Relaxed structures from a DFT study of the reaction Si-CH3 + H2O → Si-OH + CH4 of one molecule with one Si-CH3 bond in hydrogenated amorphous silicon carbide (SiC:H) with 42% H (modelled as Si40C44H60)

They can include metastable forms, forms that only their symmetry keeps from distorting, and reference structures, such as a clean host or a free molecule. Many lattices were held, and may come from another functional. Learned potentials proposed many of the starting structures, and made any amorphous part.

A cell of the film with the gas or its products, at a minimum along the reaction's path (44 C, 62 H, 1 O and 40 Si atoms), relaxed in r2SCAN+rVV10:
147
Lattice="11.2553 -0.079 0.1815 -0.0796 11.4437 -0.0946 0.1815 -0.0948 11.2771" pbc="T T T"
C 0.822 2.995 0.085
Si 0.422 6.798 0.051
H 6.091 7.757 0.107
Si 8.182 10.748 0.059
C 2.025 5.902 0.361
C 1.697 0.086 0.623
C 6.546 2.905 0.626
H 9.609 5.585 0.6
H 1.824 8.846 0.693
H 3.297 3.583 0.883
Si 7.876 1.589 0.986
Si 1.949 4.186 1.006
H 2.726 6.472 0.981
H 4.366 10.082 1.009
C 9.386 2.809 1.095
H 4.461 1.651 1.23
Si 8.844 7.969 1.177
Si 11.019 11.249 1.214
H 7.629 5.756 1.343
Si 11.017 2.036 1.584
H 6.193 3.375 1.552
C 10.714 7.652 1.563
C 8.038 9.649 1.64
H 9.01 3.659 1.681
H 6.978 9.392 1.788
H 11.222 8.555 1.91
C 7.851 6.597 2.013
Si 2.381 0.725 2.276
C 4.197 1.386 2.256
H 6.89 6.977 2.37
H 10.709 6.969 2.426
H 5.406 10.344 2.559
C 7.411 0.938 2.799
C 0.883 1.852 2.841
H 4.029 4.163 2.788
C 1.508 4.63 2.799
H 0.461 4.986 2.766
H 8.381 6.197 2.886
C 10.444 10.795 2.992
Si 8.494 10.873 3.032
Si 5.561 0.324 3.071
H 2.113 5.497 3.083
Si 4.298 2.861 3.441
H 8.56 3.396 3.556
H 9.693 8.132 3.829
H 2.124 10.06 3.799
C 2.025 11.15 3.779
Si 1.448 3.172 3.932
Si 0.376 0.501 4.012
Si 7.547 2.39 3.963
H 6.061 5.879 4.343
Si 10.159 9.447 4.335
C 5.869 3.103 4.373
H 6.986 8.174 4.622
C 2.998 2.447 4.719
C 5.028 0.312 4.9
C 8.637 10.373 4.855
Si 3.156 0.57 5.14
H 9.797 4.693 5.109
H 3.284 5.415 5.131
H 5.212 10.771 5.193
Si 5.725 4.752 5.251
H 0.884 8.594 5.388
Si 5.862 1.781 5.738
C 7.81 1.839 5.743
Si 7.62 9.046 5.651
Si 0.091 3.082 5.751
H 10.274 6.629 5.806
C 11.198 9.011 5.845
C 10.972 1.075 5.928
C 3.942 4.971 5.893
Si 9.115 0.455 6.067
C 9.882 4.16 6.063
H 0.203 9.996 6.222
Si 3.233 3.281 6.342
Si 8.266 3.449 6.629
H 4.405 8.301 6.556
H 6.262 10.937 6.646
H 3.997 5.704 6.704
C 6.806 4.749 6.797
H 10.15 4.915 6.809
Si 10.223 7.69 6.84
C 6.574 9.921 6.83
H 2.505 8.993 6.925
C 2.57 0.261 6.96
C 1.465 3.076 7.109
C 8.413 8.062 7.124
C 4.786 2.364 7.188
Si 1.023 1.22 7.287
H 2.793 7.161 7.509
Si 5.247 8.987 7.569
Si 7.31 6.489 7.733
C 8.823 -0.056 7.827
H 0.191 6.098 7.872
Si 2.636 10.098 7.891
H 8.657 2.965 7.969
H 1.246 3.619 8.038
H 7.968 0.572 8.112
Si 3.978 0.871 8.075
Si 5.736 3.737 8.07
Si 7.894 9.796 8.106
H 2.371 5.751 8.414
C 10.98 6.957 8.416
C 4.409 10.486 8.406
H 9.617 0.259 8.487
C 2.722 6.789 8.538
H 10.502 9.751 8.462
C 5.931 7.52 8.638
H 8.422 4.484 8.714
H 6.699 3.024 8.938
C 0.498 0.852 9.082
C 8.217 5.496 9.054
H 3.024 2.665 9.195
C 4.764 4.716 9.334
Si 4.457 6.558 9.309
Si 1.205 7.706 9.265
H 3.776 4.262 9.445
C 1.607 9.562 9.395
H 10.835 1.336 9.46
Si 11.263 10.445 9.532
C 3.312 1.699 9.634
H 7.464 2.025 9.567
H 10.287 3.148 9.585
H 8.974 2.303 9.696
Si 9.689 6.353 9.704
H 7.575 5.396 9.944
C 7.186 9.945 9.923
O 8.279 1.682 9.988
Si 5.389 10.605 10.002
H 9.289 8.607 10.113
Si 7.014 8.114 10.18
H 4.119 1.943 10.331
H 5.268 4.5 10.288
H 5.622 0.595 10.445
Si 1.715 1.366 10.518
H 2.645 5.767 10.643
C 8.814 7.733 10.556
H 4.363 6.941 10.728
Si 10.639 3.554 10.988
C 10.516 5.375 11.059
Si 2.46 9.864 11.087
C 10.263 10.355 11.094
H 4.518 8.661 11.161
C 4.318 9.737 11.243
H 5.852 2.488 11.337
H 7.224 3.59 11.315
H 10.412 9.293 11.313

A cell of the film with the gas or its products, at a minimum along the reaction's path (44 C, 62 H, 1 O and 40 Si atoms), relaxed in r2SCAN+rVV10:
147
Lattice="11.2553 -0.079 0.1815 -0.0796 11.4437 -0.0946 0.1815 -0.0948 11.2771" pbc="T T T"
Si 0.493 6.692 -0.018
H 6.123 7.716 0.079
O 6.674 2.196 0.249
H 6.477 5.104 0.321
C 2.088 5.774 0.272
H 9.674 5.49 0.53
C 1.75 0.024 0.558
H 1.844 8.783 0.622
H 5.067 4.101 0.755
Si 7.983 1.432 0.921
H 3.224 3.395 0.919
H 2.808 6.339 0.872
H 4.409 9.873 0.947
C 9.379 2.727 0.974
Si 1.921 4.084 0.958
C 5.747 4.875 1.099
H 4.563 1.655 1.167
Si 8.954 7.906 1.165
Si 11.079 11.169 1.157
H 5.187 5.777 1.351
Si 11.03 1.965 1.5
H 8.964 3.569 1.544
C 10.825 7.566 1.511
C 8.125 9.59 1.592
H 0.106 8.534 1.664
H 7.065 9.319 1.721
H 8.232 5.591 1.859
H 6.273 4.51 1.981
Si 2.435 0.688 2.198
C 4.253 1.361 2.175
C 8.067 6.621 2.19
H 6.989 6.789 2.222
H 10.812 6.888 2.378
H 5.46 10.305 2.432
C 7.464 0.891 2.694
C 1.473 4.573 2.741
H 0.414 4.889 2.741
C 0.911 1.801 2.768
H 3.977 4.114 2.807
C 10.506 10.733 2.942
Si 5.6 0.276 2.97
H 2.059 5.462 2.998
Si 8.565 10.815 2.984
H 8.436 6.691 3.219
Si 4.333 2.808 3.39
H 8.61 3.359 3.466
H 2.172 10.01 3.697
C 2.084 11.102 3.701
H 9.8 8.086 3.792
Si 7.599 2.35 3.878
Si 1.483 3.111 3.879
Si 0.433 0.448 3.952
C 5.918 3.045 4.303
H 6.122 5.82 4.319
Si 10.231 9.403 4.303
H 7.038 8.135 4.583
C 3.041 2.37 4.666
C 5.096 0.24 4.806
C 8.7 10.328 4.82
Si 3.218 0.497 5.072
H 9.851 4.623 5.105
H 3.343 5.323 5.074
H 5.286 10.697 5.093
Si 5.783 4.681 5.211
H 0.948 8.537 5.346
Si 7.679 9.001 5.612
Si 5.927 1.703 5.658
C 7.872 1.781 5.651
Si 0.155 3.012 5.72
C 3.998 4.89 5.844
H 10.322 6.575 5.762
C 11.267 8.96 5.81
C 11.031 1.004 5.883
Si 9.165 0.416 6.044
C 9.944 4.083 6.054
H 0.281 9.937 6.194
Si 3.3 3.197 6.292
H 4.489 8.212 6.5
Si 8.321 3.363 6.595
H 6.284 10.874 6.606
H 4.039 5.625 6.652
C 6.868 4.663 6.752
H 10.207 4.835 6.805
Si 10.281 7.638 6.797
H 2.573 8.922 6.847
C 6.628 9.868 6.791
C 2.64 0.18 6.897
C 4.871 2.262 7.124
C 1.538 2.996 7.067
C 8.474 8.022 7.079
Si 1.095 1.141 7.228
H 2.867 7.162 7.457
Si 5.313 8.904 7.526
Si 7.375 6.416 7.679
C 8.826 -0.032 7.841
H 0.233 6.038 7.829
Si 2.7 10.017 7.823
H 8.651 2.825 7.94
Si 4.048 0.786 8.024
H 1.321 3.528 8.003
Si 5.821 3.627 8.031
H 7.968 0.603 8.129
Si 7.941 9.765 8.073
H 2.417 5.728 8.299
C 11.031 6.902 8.372
H 10.528 9.703 8.395
C 4.464 10.395 8.358
H 9.633 0.273 8.496
C 2.782 6.753 8.471
H 8.553 4.423 8.608
C 5.997 7.431 8.596
H 3.674 4.261 8.931
C 0.555 0.777 9.014
H 6.78 2.939 8.954
C 8.304 5.418 8.97
C 4.693 4.597 9.147
H 3.155 2.606 9.195
Si 4.511 6.456 9.236
Si 1.263 7.64 9.21
C 1.659 9.495 9.321
H 10.902 1.284 9.38
H 10.226 3.021 9.484
Si 11.323 10.374 9.457
C 3.388 1.611 9.593
Si 9.744 6.283 9.66
H 7.65 5.261 9.842
C 7.245 9.857 9.882
Si 5.427 10.502 9.966
H 9.328 8.506 10.107
H 4.901 4.232 10.157
Si 7.064 8.025 10.151
H 4.195 1.785 10.313
H 5.63 0.473 10.438
Si 1.767 1.294 10.444
H 2.688 5.596 10.547
H 6.951 2.433 10.618
C 8.858 7.63 10.553
H 4.447 6.778 10.67
Si 10.633 3.447 10.851
C 10.575 5.278 10.984
H 4.496 8.516 11.028
Si 2.499 9.794 11.021
C 10.356 10.239 11.032
H 10.539 9.179 11.239
C 4.348 9.594 11.17
C 0.999 2.812 11.265
Si 8.475 10.538 11.251

A cell of the film after the reaction, with the volatile product taken out (43 C, 58 H, 1 O and 40 Si atoms), relaxed in r2SCAN+rVV10:
142
Lattice="11.2553 -0.079 0.1815 -0.0796 11.4437 -0.0946 0.1815 -0.0948 11.2771" pbc="T T T"
C 0.836 2.918 -0.001
Si 0.464 6.704 -0.005
H 6.15 7.689 0.061
O 6.673 2.308 0.314
C 2.07 5.819 0.306
H 9.653 5.484 0.528
C 1.749 0.025 0.556
H 1.831 8.786 0.633
H 3.295 3.478 0.849
Si 7.97 1.465 0.933
Si 1.958 4.104 0.946
H 2.768 6.38 0.937
C 9.391 2.732 0.983
H 4.402 9.927 0.955
Si 8.895 7.893 1.121
H 4.565 1.657 1.164
Si 11.075 11.176 1.153
H 7.647 5.703 1.268
Si 11.041 1.973 1.504
H 8.983 3.583 1.545
C 10.758 7.558 1.512
C 8.099 9.591 1.58
H 0.018 8.534 1.682
H 7.034 9.344 1.709
C 7.893 6.526 1.952
Si 2.437 0.689 2.198
C 4.254 1.366 2.172
H 6.942 6.908 2.338
H 10.743 6.871 2.372
H 5.457 10.311 2.453
C 7.465 0.897 2.701
H 4.075 4.135 2.738
C 1.519 4.563 2.739
H 0.466 4.899 2.719
C 0.912 1.796 2.772
H 8.436 6.099 2.804
C 10.499 10.725 2.936
Si 5.599 0.286 2.978
H 2.114 5.442 3.009
Si 8.556 10.812 2.978
Si 4.358 2.827 3.373
H 8.634 3.345 3.481
H 2.187 10.015 3.706
C 2.087 11.106 3.701
H 9.729 8.077 3.777
Si 7.609 2.353 3.892
Si 1.492 3.108 3.876
Si 0.429 0.439 3.95
C 5.93 3.052 4.311
Si 10.21 9.385 4.288
H 6.148 5.827 4.35
H 7.042 8.125 4.574
C 3.058 2.392 4.655
C 5.096 0.254 4.815
C 8.692 10.325 4.817
Si 3.22 0.511 5.068
H 9.851 4.624 5.099
H 3.36 5.357 5.102
H 5.282 10.71 5.099
Si 5.796 4.681 5.229
H 0.934 8.508 5.317
Si 7.674 8.991 5.609
Si 5.926 1.717 5.669
C 7.872 1.781 5.666
Si 0.155 3.009 5.711
H 10.296 6.563 5.757
C 11.256 8.936 5.786
C 11.028 1 5.879
C 4.012 4.9 5.861
Si 9.163 0.411 6.043
C 9.947 4.082 6.047
H 0.279 9.917 6.16
Si 3.301 3.209 6.291
H 4.473 8.215 6.504
Si 8.332 3.361 6.608
H 6.281 10.868 6.595
H 4.071 5.62 6.682
C 6.873 4.653 6.777
H 10.216 4.831 6.799
Si 10.273 7.626 6.791
C 6.621 9.862 6.785
C 2.636 0.18 6.891
H 2.564 8.902 6.863
C 4.856 2.281 7.135
C 1.535 2.996 7.058
C 8.469 8.017 7.085
Si 1.091 1.14 7.226
H 2.866 7.051 7.473
Si 5.304 8.904 7.524
Si 7.367 6.409 7.694
C 8.828 -0.039 7.839
H 0.243 6.024 7.807
Si 2.695 10.013 7.822
H 8.693 2.831 7.947
Si 4.04 0.789 8.019
H 1.315 3.531 7.992
H 7.975 0.601 8.131
Si 5.838 3.609 8.068
Si 7.934 9.764 8.068
H 2.43 5.65 8.385
C 11.039 6.883 8.358
H 10.538 9.699 8.388
C 4.458 10.401 8.357
H 9.638 0.258 8.494
C 2.788 6.686 8.505
C 5.986 7.437 8.594
H 8.497 4.403 8.667
H 6.808 2.832 8.911
C 0.557 0.773 9.015
C 8.281 5.415 9.004
H 3.095 2.594 9.134
Si 1.263 7.62 9.212
C 4.888 4.615 9.335
Si 4.528 6.452 9.274
C 1.66 9.48 9.324
H 10.899 1.274 9.383
H 10.246 3.019 9.491
H 3.922 4.135 9.522
Si 11.324 10.367 9.459
C 3.372 1.627 9.576
Si 9.747 6.278 9.647
H 7.653 5.306 9.903
C 7.232 9.868 9.876
H 9.343 8.528 10.049
Si 5.419 10.515 9.965
Si 7.067 8.034 10.128
H 4.18 1.857 10.278
H 5.44 4.46 10.275
H 5.626 0.493 10.431
Si 1.766 1.298 10.447
C 8.869 7.659 10.499
H 2.696 5.686 10.592
H 6.906 2.458 10.653
H 4.435 6.831 10.694
Si 10.644 3.451 10.859
C 10.563 5.281 10.989
Si 2.496 9.791 11.026
C 10.343 10.252 11.03
H 4.52 8.538 11.068
H 10.509 9.192 11.247
C 4.348 9.615 11.183
Si 8.457 10.555 11.245

A cell of the film after the reaction, with the volatile product taken out (43 C, 58 H, 1 O and 40 Si atoms), relaxed in r2SCAN+rVV10:
142
Lattice="11.2553 -0.079 0.1815 -0.0796 11.4437 -0.0946 0.1815 -0.0948 11.2771" pbc="T T T"
C 0.84 2.922 0.008
Si 0.468 6.708 0.003
H 6.153 7.691 0.07
O 6.68 2.314 0.318
C 2.073 5.821 0.313
H 9.655 5.489 0.537
C 1.752 0.029 0.565
H 1.838 8.789 0.642
Si 7.974 1.47 0.941
H 3.299 3.482 0.859
H 2.772 6.383 0.94
C 9.396 2.738 0.995
Si 1.962 4.108 0.954
H 4.406 9.936 0.964
Si 8.9 7.899 1.13
H 4.569 1.66 1.173
Si 11.079 11.18 1.162
H 7.658 5.705 1.293
Si 11.044 1.977 1.514
C 10.764 7.565 1.52
H 8.989 3.589 1.558
C 8.103 9.596 1.588
H 0.026 8.541 1.686
H 7.037 9.35 1.716
C 7.898 6.537 1.968
Si 2.44 0.692 2.207
C 4.258 1.369 2.182
H 6.945 6.923 2.343
H 10.751 6.881 2.383
H 5.46 10.315 2.464
C 7.467 0.902 2.71
H 4.079 4.138 2.747
C 1.524 4.568 2.747
H 0.471 4.906 2.728
C 0.916 1.8 2.781
H 8.435 6.123 2.831
C 10.502 10.729 2.945
Si 5.603 0.289 2.988
H 2.121 5.445 3.017
Si 8.56 10.817 2.987
Si 4.362 2.83 3.382
H 8.637 3.348 3.49
H 2.191 10.019 3.716
C 2.09 11.109 3.71
H 9.729 8.081 3.785
Si 7.611 2.356 3.901
Si 1.496 3.112 3.884
Si 0.433 0.443 3.959
C 5.933 3.056 4.321
Si 10.212 9.389 4.296
H 6.149 5.83 4.357
H 7.047 8.127 4.583
C 3.061 2.396 4.664
C 5.099 0.258 4.825
C 8.696 10.329 4.826
Si 3.224 0.515 5.077
H 9.853 4.625 5.104
H 3.361 5.362 5.113
H 5.285 10.713 5.108
Si 5.798 4.685 5.237
H 0.936 8.512 5.326
Si 7.678 8.996 5.618
Si 5.93 1.721 5.679
C 7.876 1.785 5.675
Si 0.158 3.014 5.719
H 10.299 6.567 5.765
C 11.259 8.94 5.794
C 11.031 1.004 5.888
C 4.014 4.904 5.87
Si 9.166 0.416 6.053
C 9.949 4.086 6.054
H 0.281 9.921 6.168
Si 3.304 3.213 6.3
H 4.476 8.221 6.511
Si 8.335 3.367 6.616
H 6.285 10.873 6.604
H 4.074 5.622 6.693
C 6.875 4.659 6.785
H 10.219 4.838 6.803
Si 10.276 7.63 6.799
C 6.625 9.866 6.794
C 2.64 0.185 6.901
H 2.567 8.909 6.87
C 4.861 2.285 7.145
C 1.538 3.001 7.067
C 8.472 8.021 7.094
Si 1.094 1.145 7.235
H 2.871 7.063 7.481
Si 5.307 8.909 7.533
Si 7.369 6.413 7.703
C 8.831 -0.035 7.849
H 0.246 6.028 7.816
Si 2.698 10.018 7.832
Si 4.043 0.793 8.029
H 8.694 2.838 7.957
H 1.319 3.535 8.001
H 7.978 0.605 8.141
Si 5.84 3.616 8.077
Si 7.937 9.768 8.077
H 2.433 5.659 8.388
C 11.041 6.887 8.366
H 10.542 9.704 8.396
C 4.462 10.405 8.366
H 9.642 0.262 8.503
C 2.791 6.696 8.512
C 5.988 7.442 8.603
H 8.492 4.407 8.682
H 6.811 2.846 8.924
C 0.56 0.778 9.024
C 8.28 5.42 9.016
H 3.1 2.599 9.146
Si 1.266 7.625 9.22
C 4.874 4.617 9.336
Si 4.529 6.458 9.282
C 1.663 9.485 9.333
H 10.903 1.278 9.393
H 10.247 3.022 9.503
H 3.895 4.151 9.48
Si 11.328 10.373 9.467
C 3.377 1.63 9.587
Si 9.749 6.282 9.656
H 7.651 5.317 9.915
C 7.236 9.872 9.885
Si 5.423 10.521 9.973
Si 7.071 8.038 10.137
H 9.346 8.533 10.058
H 4.184 1.859 10.29
H 5.391 4.438 10.291
H 5.631 0.499 10.436
Si 1.77 1.301 10.456
C 8.873 7.663 10.509
H 2.697 5.685 10.597
H 6.917 2.467 10.657
H 4.437 6.836 10.703
Si 10.647 3.455 10.87
C 10.566 5.285 10.998
Si 2.501 9.795 11.035
C 10.347 10.257 11.038
H 4.527 8.545 11.08
C 4.353 9.622 11.193
H 10.513 9.197 11.255
Si 8.461 10.56 11.253

A cell of the film after the gas was taken out (44 C, 60 H and 40 Si atoms), relaxed in r2SCAN+rVV10:
144
Lattice="11.2553 -0.079 0.1815 -0.0796 11.4437 -0.0946 0.1815 -0.0948 11.2771" pbc="T T T"
C 0.796 2.992 0.068
Si 0.402 6.779 0.054
H 6.098 7.758 0.116
C 6.63 2.816 0.382
C 2.011 5.896 0.363
C 1.699 0.09 0.622
H 9.589 5.562 0.589
H 1.774 8.851 0.698
H 3.264 3.566 0.892
Si 7.906 1.583 1.02
Si 1.92 4.18 1.002
H 2.709 6.463 0.987
H 4.343 9.997 1.022
C 9.377 2.808 1.105
H 4.466 1.684 1.225
H 6.364 3.486 1.214
Si 8.839 7.982 1.175
Si 11.021 11.252 1.218
H 7.602 5.791 1.327
Si 11.014 2.042 1.583
C 10.7 7.64 1.569
C 8.041 9.679 1.64
H 8.996 3.668 1.672
H 6.977 9.43 1.773
H 11.219 8.536 1.916
C 7.83 6.621 2.009
C 4.201 1.411 2.248
Si 2.383 0.738 2.273
H 6.872 7.003 2.373
H 10.682 6.958 2.433
H 5.405 10.365 2.535
C 7.411 0.955 2.788
C 0.88 1.857 2.842
H 4.03 4.184 2.784
C 1.487 4.631 2.798
H 0.437 4.977 2.774
H 8.36 6.207 2.876
C 10.445 10.799 3.001
Si 8.504 10.887 3.05
Si 5.553 0.34 3.058
H 2.089 5.504 3.072
Si 4.303 2.883 3.44
H 8.57 3.413 3.553
H 9.67 8.152 3.841
H 2.131 10.072 3.796
C 2.031 11.163 3.778
Si 1.448 3.177 3.937
Si 0.377 0.507 4.02
Si 7.553 2.416 3.968
C 5.874 3.119 4.372
H 6.073 5.892 4.368
Si 10.156 9.458 4.353
H 6.985 8.204 4.646
C 3.004 2.459 4.719
C 5.039 0.322 4.888
C 8.643 10.401 4.887
Si 3.164 0.58 5.138
H 9.805 4.696 5.127
H 3.299 5.431 5.15
H 5.224 10.78 5.178
Si 5.738 4.76 5.272
H 0.878 8.573 5.381
Si 5.868 1.791 5.737
C 7.815 1.858 5.742
Si 7.619 9.074 5.678
Si 0.101 3.087 5.765
H 10.225 6.643 5.816
C 11.204 9.006 5.849
C 10.974 1.077 5.944
C 3.954 4.977 5.909
Si 9.109 0.49 6.114
C 9.896 4.163 6.08
H 0.232 9.986 6.222
Si 3.247 3.286 6.348
H 4.418 8.31 6.559
Si 8.283 3.454 6.66
H 4.013 5.698 6.728
H 6.236 10.959 6.664
C 6.821 4.748 6.812
H 10.168 4.918 6.826
Si 10.213 7.703 6.853
H 2.51 8.985 6.931
C 6.568 9.95 6.853
C 2.579 0.258 6.959
C 1.479 3.077 7.115
C 4.793 2.363 7.188
C 8.412 8.1 7.152
Si 1.035 1.222 7.291
H 2.805 7.144 7.529
Si 5.248 8.993 7.585
Si 7.306 6.493 7.747
C 8.778 0.043 7.91
H 0.184 6.097 7.865
Si 2.636 10.094 7.893
H 8.663 2.942 8.001
H 1.259 3.616 8.046
Si 3.984 0.872 8.079
Si 5.788 3.693 8.104
Si 7.879 9.848 8.135
H 7.931 0.689 8.206
H 2.374 5.736 8.432
C 10.977 6.954 8.417
C 4.401 10.484 8.426
H 10.483 9.78 8.451
H 9.593 0.335 8.561
C 2.728 6.773 8.558
C 5.927 7.523 8.649
H 8.399 4.478 8.748
H 6.765 2.917 8.906
C 0.504 0.854 9.08
C 8.206 5.5 9.069
H 3.025 2.671 9.192
Si 4.469 6.532 9.322
Si 1.2 7.695 9.271
C 4.812 4.694 9.354
C 1.598 9.555 9.391
H 10.849 1.356 9.452
H 3.83 4.229 9.484
Si 11.265 10.45 9.523
C 3.313 1.706 9.633
H 10.161 3.068 9.598
Si 9.684 6.349 9.706
C 7.172 9.951 9.943
H 7.571 5.421 9.966
Si 5.359 10.583 10.035
H 9.291 8.608 10.1
Si 7.013 8.114 10.185
H 4.12 1.951 10.329
H 5.321 4.505 10.311
H 5.561 0.556 10.524
Si 1.715 1.369 10.514
H 2.633 5.763 10.646
C 8.816 7.741 10.554
H 4.381 6.895 10.747
H 7.313 3.327 10.899
Si 10.591 3.519 10.95
C 10.501 5.353 11.052
H 4.469 8.601 11.143
Si 2.439 9.855 11.092
C 10.274 10.35 11.091
H 5.894 2.336 11.221
H 10.426 9.288 11.307
C 4.292 9.678 11.252
Si 8.386 10.656 11.31

A cell of the film with the gas or its products, at a minimum along the reaction's path (44 C, 62 H, 1 O and 40 Si atoms), relaxed in r2SCAN+rVV10:
147
Lattice="11.4474 0.0899 0.2457 0.0923 10.924 -0.1013 0.2457 -0.1011 11.2469" pbc="T T T"
H 2.898 6.26 0.023
Si 8.457 6.449 0.138
C 1.852 2.586 0.168
Si 9.479 3.448 0.185
Si 2.979 1.069 0.337
H 6.195 9.515 0.427
C 3.394 5.399 0.48
C 2.057 10.493 0.59
H 2.716 9.616 0.663
Si 5.125 5.908 0.999
C 8.531 8.164 1.038
H 5.296 0.644 1.051
C 10.511 2.144 1.084
H 7.281 2.809 1.091
C 9.41 5.108 1.051
Si 10.393 8.76 1.08
H 10.419 5.494 1.245
H 4.83 7.323 1.27
H 2.039 7.616 1.268
H 2.932 5.295 1.468
H 11.108 7.535 1.475
Si 9.485 0.635 1.611
C 4.41 1.049 1.558
Si 0.647 2.736 1.65
H 5.385 3.717 1.826
H 4.679 2.014 1.987
H 8.965 4.903 2.039
H 0.552 4.134 2.145
H 1.362 6.243 2.172
H 7.022 10.072 2.236
Si 1.133 10.681 2.176
C 1.84 7.22 2.263
C 10.769 10.211 2.278
H 4.184 0.359 2.381
H 7.187 1.151 2.45
C 5.568 4.661 2.362
H 6.652 4.676 2.54
H 5.37 8.213 2.674
Si 7.644 8.824 2.718
H 6.37 6.792 2.833
H 2.773 7.147 2.825
H 1.178 7.893 2.785
C 8.186 1.212 2.894
C 1.191 1.512 2.915
H 8.415 2.277 3.013
H 2.252 1.689 3.144
C 6.187 7.78 3.256
O 2.013 9.809 3.291
H 10.677 7.964 3.632
H 3.294 5.089 3.738
H 8.551 6.261 3.681
H 0.659 1.632 3.861
H 4.397 2.04 3.997
Si 4.663 4.562 4.002
Si 10.411 9.383 3.954
H 2.475 10.339 3.952
H 7.815 3.603 4.099
H 10.553 4.47 4.176
H 0.808 6.929 4.28
C 8.596 9.448 4.26
Si 8.2 0.473 4.639
H 10.476 1.522 4.65
H 4.964 9.971 4.686
C 4.524 2.821 4.753
C 8.666 6.335 4.772
Si 5.473 7.428 4.957
H 4.058 7.906 5.033
C 7.639 3.573 5.18
Si 10.366 5.516 5.237
C 0.338 6.582 5.193
C 5.505 5.616 5.304
H 0.862 9.952 5.253
C 9.752 1.411 5.461
H 1.948 2.142 5.474
Si 8.343 8.028 5.535
Si 7.33 5.336 5.637
C 11.273 9.719 5.635
Si 6.104 2.57 5.707
H 2.618 5.17 5.733
H 1.072 5.992 5.745
C 6.666 0.773 5.833
Si 5.766 10.056 5.947
Si 3.151 2.759 6.094
Si 9.136 3.066 6.181
C 6.575 8.28 6.2
H 8.123 10.007 6.353
C 2.985 4.551 6.553
Si 11.259 8.076 6.565
Si 10.232 0.076 6.712
C 10.171 4.61 6.878
Si 4.736 5.037 6.943
C 9.48 7.796 7.058
C 8.664 10.447 7.177
H 0.78 2.822 7.354
C 5.684 3.425 7.378
H 2.353 4.705 7.426
H 4.224 8.937 7.395
Si 7.467 0.957 7.539
C 7.535 5.726 7.519
C 4.735 9.901 7.481
H 1.609 7.007 7.619
H 3.966 10.649 7.627
C 8.396 2.569 7.741
C 3.359 1.913 7.808
C 0.874 7.787 7.849
H 2.83 0.962 7.89
Si 9.286 6.101 7.859
Si 6.493 7.314 7.902
H 1.454 8.698 8.047
H 3.927 7.083 8.075
Si 7.233 3.998 8.195
Si 11.38 3.978 8.183
C 4.826 6.464 8.191
H 0.334 0.679 8.326
Si 8.797 9.028 8.291
H 2.712 2.598 8.384
H 0.774 5.026 8.366
C 10.741 0.453 8.467
Si 5.039 2.22 8.672
Si 9.612 1.896 8.953
Si 5.807 9.996 9.023
C 6.388 0.835 9.071
H 2.067 10.151 9.128
H 4.777 6.06 9.211
C 7.185 8.652 9.191
H 2.69 4.316 9.438
C 9.847 6.393 9.709
Si 11.501 7.465 9.742
Si 10.126 10.141 9.731
C 10.764 3.106 9.796
H 10.341 5.437 9.955
H 3.77 0.756 10.223
H 4.902 9.729 10.17
Si 7.892 1.218 10.318
C 4.992 3.125 10.319
H 6.553 6.428 10.258
H 1.007 6.52 10.268
Si 1.231 10.326 10.348
Si 6.724 4.001 10.413
Si 0.482 1.796 10.554
C 11.346 9.104 10.649
Si 3.283 3.815 10.704
H 5.177 2.33 11.051
C 6.865 5.764 11.077
Si 7.774 9.155 11.079
C 8.877 10.74 11.104
C 7.883 2.821 11.304
